Relaxed surfaces of AlTiN2 (P4/mmm)

Miller indices refer to the conventional cell with roughly a = 2.9 Å, c = 4.3 Å. A slab's termination, or an adsorbate's site, needn't be the most stable one. Unless it was free, the lattice is the bulk crystal's, which may come from another functional.

A (001) slab with N6Ti4 beyond the crystal's formula (Al4N14Ti8), relaxed in r2SCAN:
26
Lattice="2.927 0 0 0 5.854 0 0 0 27.3132" pbc="T T F"
N 0 0 7.348
N 0 2.927 7.453
Ti 1.464 1.413 7.647
Ti 1.464 4.441 7.647
N 1.464 1.617 9.518
Al 0 2.927 9.52
N 1.464 4.237 9.518
Ti 1.464 1.408 11.448
Ti 1.464 4.446 11.448
N 0 2.927 11.601
N 0 0 11.681
Al 0 0 13.657
N 1.464 1.483 13.657
Al 0 2.927 13.657
N 1.464 4.371 13.657
N 0 0 15.632
N 0 2.927 15.712
Ti 1.464 1.408 15.866
Ti 1.464 4.446 15.866
N 1.464 1.617 17.795
Al 0 2.927 17.793
N 1.464 4.237 17.795
Ti 1.464 1.413 19.666
Ti 1.464 4.441 19.666
N 0 2.927 19.86
N 0 0 19.965

A (001) slab with NTi beyond the crystal's formula (Al3N7Ti4), relaxed in r2SCAN:
14
Lattice="2.927 0 0 0 2.927 0 0 0 27.3132" pbc="T T F"
N 0 0 7.385
Ti 1.464 1.464 7.431
Al 0 0 9.471
N 1.464 1.464 9.456
N 0 0 11.559
Ti 1.464 1.464 11.557
Al 0 0 13.657
N 1.464 1.464 13.657
N 0 0 15.754
Ti 1.464 1.464 15.757
Al 0 0 17.842
N 1.464 1.464 17.857
N 0 0 19.928
Ti 1.464 1.464 19.882

A (001) slab with Al2NTi beyond the crystal's formula (Al4N5Ti3), relaxed in r2SCAN:
12
Lattice="2.927 0 0 0 2.927 0 0 0 27.3132" pbc="T T F"
Al 0 0 7.523
Ti 1.464 1.464 9.33
N 0 0 9.595
Al 0 0 11.543
N 1.464 1.464 11.552
N 0 0 13.657
Ti 1.464 1.464 13.657
Al 0 0 15.771
N 1.464 1.464 15.761
N 0 0 17.719
Ti 1.464 1.464 17.983
Al 0 0 19.79

A (001) slab with AlN beyond the crystal's formula (Al4N7Ti3), relaxed in r2SCAN:
14
Lattice="2.927 0 0 0 2.927 0 0 0 27.3132" pbc="T T F"
N 1.464 1.464 7.295
Al 0 0 7.405
N 0 0 9.455
Ti 1.464 1.464 9.457
Al 0 0 11.555
N 1.464 1.464 11.56
N 0 0 13.657
Ti 1.464 1.464 13.657
Al 0 0 15.758
N 1.464 1.464 15.753
N 0 0 17.858
Ti 1.464 1.464 17.856
Al 0 0 19.908
N 1.464 1.464 20.018
